Relaxed structures: Au2Al with Ni on 3 of 16 Au sites and Ga on 2 of 8 Al sites

The cell and atoms relaxed within their starting symmetry. The learned potential PET-MAD chose the sites of any additives.

The crystal (Al6Au13Ga2Ni3), relaxed in r2SCAN:
{"group": "Cm", "cell": {"a": 13.518, "b": 6.144, "c": 11.145, "beta": 126.1}, "sites": [["Al", "2a", 0.1802, 0.5, 0.7301], ["Al", "2a", 0.188, 0, 0.7414], ["Al", "4b", 0.0722, 0.2377, 0.2705], ["Al", "4b", 0.3079, 0.2592, 0.2156], ["Au", "2a", 0.0009, 0, 0.4101], ["Au", "2a", 0.0083, 0.5, 0.4189], ["Au", "2a", 0.0767, 0, 0.0714], ["Au", "2a", 0.0888, 0.5, 0.0715], ["Au", "2a", 0.2665, 0.5, 0.3828], ["Au", "2a", 0.2759, 0, 0.3783], ["Au", "2a", 0.3942, 0, 0.1007], ["Au", "4b", 0.1779, 0.257, 0.9289], ["Au", "4b", 0.2338, 0.2456, 0.5795], ["Au", "4b", 0.4794, 0.2513, 0.6256], ["Ga", "2a", 0.4307, 0, 0.7874], ["Ga", "2a", 0.4366, 0.5, 0.7835], ["Ni", "2a", 0.3924, 0.5, 0.1104], ["Ni", "4b", 0.3591, 0.2699, 0.8868]]}
